Relaxed structures from a DFT study of a Ge vacancy near the interface of pseudomorphic Si0.5Ge0.5 on Si(001)

They can include metastable forms and reference structures, such as a clean host or a free molecule. Learned potentials proposed many of the starting structures, and made any amorphous part.

A periodic cell (Ge59Si180, charge -3, net moment 1 μB), relaxed in r2SCAN:
239
Lattice="12.174 0 0 0 12.174 0 0 0 33.1968" pbc="T T T"
Ge 7.903 0.6 0.718
Si 11.586 1.819 0.701
Si 6.669 4.269 0.697
Ge 10.343 5.471 0.695
Ge 1.829 6.673 0.743
Si 5.456 7.97 0.711
Ge 9.113 9.164 0.72
Ge 0.628 10.311 0.726
Si 3.04 3.024 0.756
Si 4.263 11.573 0.751
Ge 0.022 0.018 2.136
Si 3.643 1.208 2.138
Ge 7.246 2.459 2.138
Ge 10.991 3.626 2.13
Si 2.412 4.819 2.138
Ge 6.066 6.117 2.075
Si 4.887 9.764 2.126
Si 8.475 10.959 2.147
Ge 9.783 7.323 2.153
Si 1.224 8.498 2.158
Si 1.853 0.623 3.547
Si 5.434 1.795 3.542
Si 0.627 4.257 3.547
Ge 4.228 5.475 3.529
Ge 7.892 6.74 3.544
Ge 3.052 9.152 3.547
Si 6.677 10.372 3.539
Ge 10.313 11.55 3.526
Ge 9.121 3.045 3.557
Si 11.631 7.874 3.551
Si 6.092 0.014 4.929
Si 0.001 6.05 4.921
Si 3.642 7.3 4.936
Si 7.283 8.57 4.923
Ge 10.985 9.698 4.935
Si 2.462 11.015 4.94
Ge 9.727 1.198 5.008
Ge 1.199 2.43 4.984
Ge 4.87 3.621 4.977
Ge 8.484 4.893 4.982
Ge 1.826 6.652 6.337
Ge 5.48 7.885 6.321
Si 4.277 11.611 6.302
Si 7.846 0.679 6.365
Si 11.525 1.883 6.424
Si 3.032 3.057 6.386
Si 6.715 4.163 6.389
Ge 10.386 5.418 6.392
Ge 9.114 9.094 6.362
Ge 0.63 10.444 6.366
Ge 4.867 9.777 7.714
Ge 8.567 11.031 7.731
Si 12.168 0.089 7.797
Ge 3.734 1.248 7.777
Si 7.596 2.522 7.805
Si 10.611 3.516 7.847
Si 2.384 4.822 7.779
Ge 6.09 6.008 7.765
Si 9.697 7.245 7.767
Ge 1.183 8.53 7.75
Si 5.659 1.91 9.097
Ge 0.452 4.2 9.111
Si 4.22 5.408 9.146
Si 1.84 0.658 9.157
Si 7.971 6.502 9.162
Ge 11.49 7.936 9.19
Ge 3.033 9.155 9.178
Ge 6.736 10.336 9.158
Si 10.335 11.731 9.181
Ge 9.613 1.572 10.423
Ge 8.663 4.447 10.353
Si 4.879 3.619 10.528
Ge 7.35 8.402 10.533
Si 10.881 9.846 10.523
Si 2.405 11.018 10.522
Ge 6.157 0.074 10.561
Si 1.228 2.443 10.566
Si 12.169 6.07 10.551
Ge 3.661 7.249 10.567
Ge 11.542 1.805 11.931
Si 3.057 3.05 11.92
Ge 6.746 4.223 11.903
Ge 10.307 5.451 11.892
Si 1.805 6.628 11.935
Si 5.505 7.868 11.945
Si 9.124 9.185 11.937
Ge 0.574 10.384 11.912
Ge 4.238 11.62 11.916
Si 7.995 0.658 11.976
Si 3.646 1.264 13.328
Si 2.443 4.847 13.338
Ge 9.693 7.324 13.323
Ge 1.21 8.487 13.301
Ge 4.898 9.73 13.3
Si 8.561 10.997 13.321
Si 12.144 -0.001 13.36
Si 7.32 2.421 13.363
Ge 10.977 3.665 13.393
Ge 6.078 6.057 13.379
Ge 1.823 0.617 14.713
Si 9.105 3.066 14.748
Si 0.647 4.275 14.744
Ge 3.066 9.078 14.749
Ge 6.74 10.387 14.739
Si 10.356 11.553 14.735
Ge 5.477 1.834 14.762
Si 4.227 5.452 14.764
Si 7.912 6.67 14.765
Ge 11.538 7.941 14.77
Ge 9.725 1.221 16.134
Si 8.52 4.865 16.141
Si 6.08 0.003 16.174
Ge 1.227 2.465 16.173
Si 4.862 3.673 16.16
Ge 0.02 6.073 16.171
Si 3.659 7.253 16.165
Ge 7.317 8.499 16.166
Si 10.946 9.781 16.163
Ge 2.445 10.948 16.169
Si 7.891 0.601 17.543
Si 6.695 4.272 17.515
Si 10.327 5.46 17.536
Si 5.458 7.894 17.543
Si 9.156 9.142 17.549
Si 0.585 10.353 17.546
Si 11.557 1.831 17.553
Si 3.079 3.057 17.558
Si 1.854 6.702 17.563
Si 4.287 11.565 17.556
Si 12.172 0.007 18.909
Si 3.666 1.219 18.91
Si 7.299 2.442 18.89
Si 10.947 3.651 18.912
Si 2.446 4.871 18.921
Si 6.089 6.081 18.904
Si 9.749 7.301 18.897
Si 1.216 8.529 18.907
Si 4.87 9.728 18.906
Si 8.518 10.957 18.908
Si 1.83 0.613 20.266
Si 5.486 1.832 20.273
Si 9.121 3.042 20.269
Si 0.608 4.262 20.268
Si 4.27 5.478 20.28
Si 7.918 6.699 20.261
Si 11.57 7.906 20.27
Si 3.041 9.137 20.271
Si 6.697 10.338 20.27
Si 10.345 11.569 20.271
Si 9.734 1.218 21.635
Si 1.217 2.436 21.631
Si 4.873 3.652 21.642
Si 8.521 4.872 21.629
Si 0.003 6.084 21.636
Si 3.654 7.308 21.633
Si 7.308 8.518 21.635
Si 10.955 9.737 21.628
Si 2.435 10.962 21.634
Si 6.09 12.172 21.629
Si 7.912 0.605 22.997
Si 11.564 1.828 22.994
Si 3.042 3.045 22.996
Si 6.699 4.263 22.999
Si 10.348 5.478 22.995
Si 1.829 6.697 22.997
Si 5.48 7.914 22.997
Si 9.133 9.129 22.996
Si 0.606 10.35 22.993
Si 4.263 11.569 22.994
Si 12.171 0.001 24.357
Si 3.652 1.219 24.357
Si 7.306 2.434 24.359
Si 10.956 3.653 24.36
Si 2.435 4.87 24.359
Si 6.087 6.088 24.361
Si 9.74 7.303 24.36
Si 1.216 8.523 24.357
Si 4.87 9.741 24.356
Si 8.522 10.954 24.36
Si 1.824 0.613 25.718
Si 5.478 1.827 25.72
Si 9.132 3.042 25.724
Si 0.608 4.265 25.722
Si 4.261 5.477 25.722
Si 7.914 6.694 25.725
Si 11.565 7.915 25.724
Si 3.043 9.133 25.717
Si 6.695 10.347 25.722
Si 10.346 11.566 25.724
Si 6.086 0 27.082
Si 9.739 1.217 27.089
Si 1.217 2.439 27.083
Si 4.87 3.651 27.085
Si 8.521 4.866 27.088
Si 12.172 6.09 27.088
Si 3.648 7.305 27.08
Si 7.302 8.52 27.085
Si 10.954 9.741 27.087
Si 2.434 10.96 27.078
Si 7.908 0.609 28.448
Si 11.568 1.829 28.448
Si 3.044 3.046 28.448
Si 1.825 6.701 28.449
Si 5.474 7.907 28.442
Si 0.61 10.355 28.443
Si 4.258 11.567 28.443
Si 6.695 4.255 28.452
Si 10.346 5.478 28.451
Si 9.125 9.133 28.45
Si 0.01 0.006 29.811
Si 3.649 1.218 29.809
Si 7.297 2.428 29.819
Si 10.958 3.652 29.815
Si 2.437 4.874 29.811
Si 6.077 6.081 29.81
Si 9.727 7.303 29.811
Si 1.216 8.533 29.808
Si 4.866 9.735 29.797
Si 8.518 10.961 29.814
Si 1.835 0.607 31.186
Si 5.464 1.827 31.183
Si 9.129 3.038 31.175
Si 0.618 4.256 31.174
Si 4.257 5.48 31.186
Si 7.896 6.695 31.174
Si 11.559 7.92 31.161
Si 3.047 9.135 31.17
Si 6.682 10.35 31.166
Si 10.355 11.575 31.165
Si 9.763 1.221 32.539
Si 8.484 4.856 32.525
Si 0.003 6.093 32.506
Si 3.663 7.32 32.539
Si 7.273 8.523 32.529
Si 10.955 9.748 32.515
Si 2.471 10.957 32.546
Si 6.054 12.163 32.534
Si 1.233 2.435 32.551
Si 4.844 3.647 32.557

A periodic cell (Ge59Si180, charge -2), relaxed in r2SCAN:
239
Lattice="12.174 0 0 0 12.174 0 0 0 33.1968" pbc="T T T"
Ge 7.913 0.596 0.724
Si 11.594 1.817 0.707
Si 6.679 4.272 0.71
Ge 10.348 5.469 0.7
Ge 1.834 6.673 0.741
Si 5.471 7.961 0.715
Ge 9.123 9.161 0.731
Ge 0.632 10.308 0.733
Si 3.049 3.024 0.761
Si 4.274 11.568 0.754
Ge 0.028 0.019 2.144
Si 3.661 1.206 2.139
Ge 7.258 2.457 2.143
Ge 11.001 3.627 2.134
Si 2.419 4.825 2.139
Ge 6.085 6.12 2.096
Si 4.9 9.756 2.125
Ge 9.79 7.317 2.162
Si 1.23 8.494 2.161
Si 8.489 10.96 2.157
Si 1.872 0.614 3.542
Si 5.45 1.792 3.549
Si 0.636 4.262 3.55
Ge 4.232 5.482 3.533
Ge 3.065 9.146 3.541
Si 6.688 10.36 3.539
Ge 10.322 11.557 3.545
Ge 9.133 3.043 3.56
Ge 7.911 6.75 3.576
Si 11.637 7.872 3.556
Si 0.016 6.054 4.933
Si 3.655 7.309 4.947
Ge 10.996 9.695 4.941
Si 2.475 11.003 4.932
Si 6.093 12.169 4.926
Ge 9.73 1.212 5.03
Ge 1.233 2.43 4.965
Ge 4.867 3.624 4.971
Ge 8.505 4.884 4.995
Si 7.312 8.592 4.958
Ge 5.488 7.915 6.333
Si 4.277 11.6 6.303
Si 7.847 0.62 6.364
Si 11.593 1.825 6.4
Si 3.045 3.05 6.394
Si 6.692 4.223 6.374
Ge 10.392 5.449 6.407
Ge 1.842 6.655 6.35
Ge 9.141 9.151 6.408
Ge 0.651 10.42 6.355
Si 7.304 2.443 7.734
Ge 4.897 9.803 7.742
Si 0.003 0.033 7.799
Ge 3.679 1.214 7.777
Si 10.894 3.559 7.8
Si 2.432 4.829 7.784
Ge 6.085 6.044 7.78
Si 9.723 7.284 7.785
Ge 1.208 8.531 7.766
Ge 8.668 11.099 7.844
Si 5.526 1.858 9.15
Si 1.818 0.632 9.159
Ge 9.179 2.583 9.231
Ge 0.569 4.204 9.174
Si 4.233 5.422 9.165
Si 7.947 6.62 9.155
Ge 11.509 7.97 9.214
Ge 3.057 9.167 9.195
Ge 6.773 10.402 9.181
Si 10.42 11.958 9.332
Si 4.787 3.602 10.546
Ge 8.536 4.687 10.453
Si 10.914 9.916 10.518
Si 2.45 11.028 10.545
Ge 6.315 0.137 10.625
Si 1.075 2.334 10.604
Si 12.17 6.081 10.559
Ge 3.663 7.257 10.584
Ge 7.353 8.478 10.564
Ge 11.164 1.476 11.735
Si 8.279 0.824 11.943
Si 2.949 2.996 11.931
Ge 6.656 4.186 11.943
Ge 10.334 5.421 11.925
Si 9.161 9.229 11.943
Ge 0.615 10.367 11.94
Ge 4.319 11.643 11.923
Si 1.807 6.614 11.95
Si 5.509 7.882 11.957
Si 3.639 1.25 13.339
Ge 10.923 3.483 13.28
Si 2.406 4.812 13.339
Ge 9.691 7.328 13.317
Ge 1.223 8.468 13.316
Ge 4.908 9.74 13.315
Si 8.586 11.068 13.298
Si 7.322 2.394 13.382
Ge 6.057 6.06 13.384
Si 12.13 12.157 13.36
Ge 1.809 0.605 14.71
Si 0.578 4.201 14.682
Ge 6.766 10.407 14.721
Ge 5.463 1.829 14.768
Si 9.092 3.069 14.759
Si 4.2 5.434 14.761
Si 7.908 6.664 14.761
Ge 11.536 7.924 14.773
Ge 3.072 9.072 14.76
Si 10.367 11.521 14.755
Ge 9.72 1.207 16.13
Si 8.517 4.866 16.148
Ge 12.168 6.02 16.133
Ge 1.213 2.452 16.165
Si 4.852 3.667 16.164
Si 3.652 7.238 16.164
Ge 7.316 8.504 16.153
Si 10.94 9.754 16.18
Ge 2.432 10.94 16.17
Si 6.075 12.17 16.174
Si 7.887 0.593 17.543
Si 6.689 4.264 17.515
Si 10.32 5.449 17.541
Si 1.831 6.67 17.536
Si 5.458 7.885 17.534
Si 11.547 1.817 17.552
Si 3.064 3.05 17.554
Si 9.148 9.123 17.558
Si 0.58 10.335 17.552
Si 4.279 11.554 17.552
Si 3.657 1.21 18.905
Si 7.293 2.433 18.891
Si 10.94 3.637 18.913
Si 2.435 4.861 18.919
Si 6.087 6.075 18.903
Si 9.744 7.287 18.906
Si 1.209 8.501 18.895
Si 4.864 9.716 18.902
Si 8.512 10.947 18.908
Si 12.164 12.168 18.91
Si 1.824 0.601 20.264
Si 5.478 1.823 20.269
Si 9.115 3.032 20.271
Si 0.6 4.251 20.27
Si 4.264 5.47 20.275
Si 7.913 6.686 20.267
Si 11.566 7.894 20.271
Si 3.034 9.118 20.263
Si 6.69 10.327 20.269
Si 10.338 11.559 20.272
Si 9.729 1.208 21.636
Si 1.213 2.425 21.631
Si 4.869 3.644 21.638
Si 8.517 4.861 21.634
Si -0.001 6.074 21.639
Si 3.651 7.298 21.633
Si 7.305 8.508 21.636
Si 10.954 9.728 21.628
Si 2.43 10.947 21.627
Si 6.085 12.162 21.626
Si 7.907 0.596 22.998
Si 11.56 1.819 22.994
Si 3.039 3.036 22.995
Si 6.694 4.253 23.001
Si 10.344 5.468 22.998
Si 1.826 6.687 22.998
Si 5.477 7.904 22.997
Si 9.131 9.119 22.997
Si 0.604 10.341 22.993
Si 4.258 11.557 22.99
Si 3.65 1.21 24.356
Si 7.304 2.425 24.36
Si 10.956 3.644 24.362
Si 2.434 4.862 24.361
Si 6.086 6.079 24.363
Si 9.739 7.295 24.363
Si 1.215 8.516 24.358
Si 4.869 9.733 24.357
Si 8.521 10.946 24.361
Si 12.17 12.167 24.359
Si 1.824 0.605 25.72
Si 5.477 1.818 25.721
Si 9.131 3.033 25.725
Si 0.608 4.257 25.724
Si 4.26 5.469 25.725
Si 7.914 6.687 25.726
Si 11.565 7.908 25.726
Si 3.043 9.126 25.719
Si 6.694 10.339 25.722
Si 10.346 11.559 25.725
Si 9.741 1.21 27.092
Si 1.22 2.433 27.086
Si 4.872 3.643 27.087
Si 8.523 4.859 27.09
Si 0.001 6.084 27.091
Si 3.65 7.298 27.083
Si 7.304 8.514 27.087
Si 10.956 9.735 27.09
Si 2.436 10.954 27.081
Si 6.087 12.167 27.084
Si 5.476 7.902 28.445
Si 0.614 10.348 28.447
Si 4.261 11.562 28.447
Si 7.91 0.603 28.451
Si 11.571 1.822 28.452
Si 3.046 3.04 28.451
Si 6.697 4.249 28.454
Si 10.349 5.471 28.453
Si 1.828 6.695 28.453
Si 9.127 9.127 28.452
Si 0.016 0 29.816
Si 3.654 1.214 29.815
Si 7.302 2.423 29.822
Si 10.962 3.646 29.818
Si 2.442 4.869 29.815
Si 6.083 6.077 29.812
Si 9.733 7.298 29.813
Si 1.222 8.527 29.812
Si 4.871 9.731 29.801
Si 8.523 10.956 29.817
Si 1.841 0.602 31.192
Si 5.47 1.825 31.189
Si 9.133 3.033 31.178
Si 0.623 4.252 31.177
Si 4.263 5.476 31.189
Si 7.903 6.691 31.177
Si 11.563 7.915 31.163
Si 3.053 9.131 31.175
Si 6.688 10.345 31.17
Si 10.36 11.57 31.169
Si 9.771 1.218 32.543
Si 8.49 4.853 32.529
Si 0.008 6.089 32.509
Si 3.673 7.316 32.543
Si 7.285 8.52 32.534
Si 10.962 9.743 32.521
Si 6.063 12.161 32.538
Si 1.241 2.433 32.557
Si 4.854 3.649 32.565
Si 2.477 10.953 32.553

A periodic cell (Ge59Si180, charge -2), relaxed in r2SCAN:
239
Lattice="12.174 0 0 0 12.174 0 0 0 33.1968" pbc="T T T"
Ge 7.876 0.6 0.728
Si 11.562 1.818 0.711
Si 6.646 4.263 0.706
Ge 10.322 5.463 0.707
Si 5.433 7.962 0.712
Ge 9.095 9.158 0.725
Si 3.004 3.023 0.78
Ge 1.8 6.658 0.764
Ge 0.601 10.289 0.752
Si 4.218 11.578 0.781
Ge 0.003 0.017 2.142
Ge 10.959 3.617 2.15
Ge 6.036 6.11 2.08
Si 4.857 9.754 2.128
Si 8.452 10.954 2.148
Si 3.581 1.215 2.183
Ge 7.22 2.457 2.154
Si 2.36 4.805 2.179
Ge 9.761 7.317 2.16
Si 1.178 8.464 2.193
Ge 4.194 5.473 3.535
Ge 7.867 6.736 3.537
Ge 3.022 9.139 3.546
Si 6.652 10.361 3.533
Ge 10.298 11.541 3.517
Si 1.774 0.65 3.615
Si 5.398 1.797 3.553
Ge 9.091 3.042 3.58
Si 0.567 4.245 3.608
Si 11.588 7.818 3.606
Si 6.059 0.001 4.918
Si 3.59 7.288 4.946
Si 7.257 8.563 4.916
Ge 10.971 9.694 4.925
Si 2.441 11.008 4.932
Ge 9.723 1.18 5.009
Ge 4.803 3.617 4.988
Ge 8.472 4.911 4.991
Si 12.059 5.98 5.032
Ge 1.053 2.439 5.116
Si 7.837 0.637 6.325
Ge 5.443 7.887 6.309
Ge 9.104 9.09 6.338
Si 4.255 11.607 6.293
Si 2.968 3.059 6.411
Si 6.67 4.202 6.352
Ge 1.774 6.616 6.353
Ge 0.632 10.416 6.35
Si 11.332 1.894 6.627
Ge 10.282 5.244 6.586
Si 7.611 2.531 7.691
Si 9.682 7.254 7.741
Ge 4.86 9.785 7.704
Ge 8.586 11.016 7.718
Si 0.03 0.047 7.788
Ge 3.762 1.261 7.76
Si 2.284 4.793 7.819
Ge 6.047 6.027 7.763
Ge 1.179 8.515 7.751
Si 10.032 3.255 8.351
Si 5.705 1.945 9.079
Si 4.171 5.413 9.138
Si 7.917 6.667 9.14
Ge 6.732 10.381 9.134
Si 1.878 0.658 9.155
Ge 0.31 4.122 9.152
Ge 11.501 7.872 9.182
Ge 3.037 9.153 9.171
Si 10.422 11.568 9.163
Ge 8.743 4.711 10.236
Ge 9.845 1.429 10.284
Ge 6.192 0.114 10.531
Si 4.918 3.649 10.497
Ge 7.335 8.5 10.545
Si 10.937 9.748 10.538
Si 2.443 11.021 10.515
Si 1.302 2.453 10.568
Si 0.056 6.048 10.555
Ge 3.68 7.263 10.566
Ge 6.837 4.235 11.801
Si 8.085 0.717 11.86
Ge 11.629 1.79 11.921
Si 3.124 3.056 11.919
Ge 10.357 5.506 11.892
Si 1.844 6.641 11.941
Si 5.521 7.892 11.942
Si 9.15 9.194 11.94
Ge 0.619 10.376 11.909
Ge 4.282 11.634 11.902
Si 3.695 1.27 13.32
Si 7.401 2.447 13.29
Ge 10.997 3.666 13.345
Si 2.488 4.852 13.327
Ge 6.143 6.056 13.323
Ge 9.716 7.345 13.335
Ge 1.254 8.494 13.309
Ge 4.926 9.749 13.299
Si 8.619 11.053 13.265
Si 0.014 12.163 13.358
Ge 1.867 0.624 14.704
Ge 5.547 1.849 14.713
Si 9.146 3.079 14.728
Si 0.671 4.277 14.71
Si 4.284 5.457 14.73
Ge 6.792 10.423 14.696
Si 10.39 11.566 14.725
Si 7.938 6.678 14.757
Ge 11.572 7.956 14.766
Ge 3.102 9.094 14.755
Si 6.125 0.022 16.148
Ge 9.755 1.233 16.121
Si 4.91 3.678 16.128
Si 8.549 4.872 16.129
Si 3.704 7.255 16.143
Ge 7.349 8.525 16.138
Ge 1.252 2.474 16.152
Ge 0.048 6.073 16.15
Si 10.971 9.792 16.157
Ge 2.475 10.962 16.169
Si 7.922 0.611 17.533
Si 11.585 1.84 17.541
Si 3.113 3.064 17.528
Si 6.725 4.278 17.504
Si 10.355 5.465 17.523
Si 1.887 6.702 17.537
Si 5.492 7.913 17.524
Si 9.181 9.149 17.539
Si 0.61 10.364 17.539
Si 4.324 11.583 17.537
Si 0.017 0.015 18.903
Si 3.69 1.231 18.894
Si 7.321 2.449 18.884
Si 10.968 3.656 18.903
Si 2.475 4.875 18.901
Si 6.116 6.093 18.888
Si 9.771 7.305 18.886
Si 1.24 8.529 18.888
Si 4.894 9.741 18.892
Si 8.54 10.964 18.9
Si 1.852 0.621 20.254
Si 5.504 1.84 20.265
Si 9.141 3.048 20.263
Si 0.632 4.267 20.253
Si 4.293 5.487 20.266
Si 7.939 6.704 20.254
Si 11.592 7.91 20.257
Si 3.06 9.145 20.256
Si 6.716 10.346 20.263
Si 10.363 11.576 20.265
Si 6.101 0.003 21.623
Si 9.746 1.222 21.631
Si 1.232 2.441 21.622
Si 4.888 3.66 21.633
Si 8.535 4.876 21.625
Si 0.019 6.087 21.626
Si 3.668 7.314 21.622
Si 7.321 8.521 21.628
Si 10.97 9.739 21.619
Si 2.447 10.966 21.624
Si 7.921 0.609 22.994
Si 11.575 1.832 22.989
Si 3.054 3.05 22.99
Si 6.71 4.267 22.996
Si 10.361 5.481 22.989
Si 1.841 6.702 22.989
Si 5.49 7.917 22.991
Si 9.145 9.131 22.991
Si 0.617 10.354 22.986
Si 4.272 11.572 22.988
Si 0 0.003 24.355
Si 3.655 1.221 24.353
Si 7.309 2.435 24.358
Si 10.961 3.654 24.357
Si 2.44 4.873 24.356
Si 6.091 6.09 24.36
Si 9.745 7.304 24.357
Si 1.22 8.526 24.353
Si 4.874 9.743 24.353
Si 8.525 10.955 24.358
Si 1.826 0.614 25.717
Si 5.479 1.827 25.72
Si 9.133 3.043 25.724
Si 0.61 4.268 25.72
Si 4.262 5.478 25.723
Si 7.916 6.695 25.724
Si 11.566 7.918 25.723
Si 3.044 9.134 25.716
Si 6.696 10.347 25.721
Si 10.347 11.568 25.723
Si 9.733 1.216 27.093
Si 1.212 2.439 27.084
Si 4.865 3.648 27.088
Si 8.515 4.865 27.09
Si 12.168 6.09 27.089
Si 3.644 7.304 27.081
Si 7.298 8.519 27.088
Si 10.947 9.742 27.09
Si 2.429 10.959 27.08
Si 6.079 12.172 27.085
Si 5.466 7.905 28.447
Si 0.602 10.354 28.446
Si 4.249 11.564 28.449
Si 7.898 0.608 28.454
Si 11.562 1.828 28.451
Si 3.035 3.042 28.452
Si 6.686 4.253 28.456
Si 10.339 5.478 28.453
Si 1.819 6.7 28.452
Si 9.116 9.134 28.457
Si 12.17 0.003 29.817
Si 3.632 1.211 29.819
Si 7.28 2.425 29.828
Si 10.945 3.649 29.819
Si 2.425 4.871 29.815
Si 6.063 6.077 29.817
Si 9.716 7.301 29.816
Si 1.202 8.53 29.813
Si 4.852 9.73 29.806
Si 8.499 10.96 29.825
Si 1.816 0.598 31.2
Si 5.441 1.825 31.195
Si 9.113 3.036 31.18
Si 0.603 4.253 31.178
Si 4.239 5.474 31.197
Si 7.882 6.691 31.178
Si 11.546 7.916 31.169
Si 3.029 9.128 31.18
Si 6.659 10.351 31.182
Si 10.339 11.573 31.172
Si 9.741 1.218 32.548
Si 8.464 4.852 32.534
Si 12.156 6.085 32.516
Si 7.255 8.517 32.535
Si 10.937 9.745 32.524
Si 1.21 2.432 32.56
Si 4.815 3.642 32.575
Si 3.635 7.31 32.552
Si 2.443 10.943 32.565
Si 6.018 12.164 32.557
